Relaxed structures: Fm-3m SrS(100) on Fm-3m NaBr(100)

1 cell of SrS(100) on 1 of NaBr(100), with [01-1] along [011]; the film is strained by −2.2% and −2.2% in the plane and +0.9% along its normal. The learned potential PET-MAD placed the film on the substrate, for up to three pairs of terminations. DFT then relaxed up to 6 Å on each side of the interface, with the rest of the substrate held and the rest of the film rigid, and the same atoms of each slab alone.

The interface (7 Br, 7 Na, 6 S and 6 Sr atoms), relaxed in r2SCAN+rVV10:
26
Lattice="4.165 0 0 0 4.165 0 0 0 50.4" pbc="T T F"
Br 2.084 2.077 7.249
Na 0.003 4.162 7.378
Na 2.091 2.085 10.24
Br 0 4.162 10.277
Na 0 0 13.21
Br 2.083 2.083 13.21
Br 0 0 16.155
Na 2.083 2.083 16.155
Na 0 0 19.1
Br 2.083 2.083 19.1
Na 2.087 2.084 22.017
Br 0.004 0.002 22.07
Br 2.09 2.085 24.939
Na 0.007 0.003 25.103
S 0.009 0.002 27.998
Sr 2.091 2.085 28.042
Sr 0.009 0.002 31.03
S 2.092 2.085 31.046
S 0.009 0.003 34.066
Sr 2.092 2.085 34.066
Sr 0.009 0.003 37.106
S 2.092 2.085 37.106
S 0.013 0.008 40.131
Sr 2.095 2.089 40.148
Sr 0.014 0.006 43.115
S 2.097 2.09 43.157

The strained slab of Fm-3m SrS(100) alone (6 S and 6 Sr atoms), relaxed in r2SCAN+rVV10:
12
Lattice="4.165 0 0 0 4.165 0 0 0 28.8" pbc="T T F"
S 0.017 0.007 6.828
Sr 2.1 2.09 6.871
Sr 0.014 0.004 9.838
S 2.096 2.087 9.856
S 0.014 0.005 12.881
Sr 2.096 2.088 12.881
Sr 0.014 0.005 15.921
S 2.096 2.088 15.921
S 0.018 0.011 18.946
Sr 2.1 2.091 18.963
Sr 0.019 0.009 21.93
S 2.101 2.092 21.973
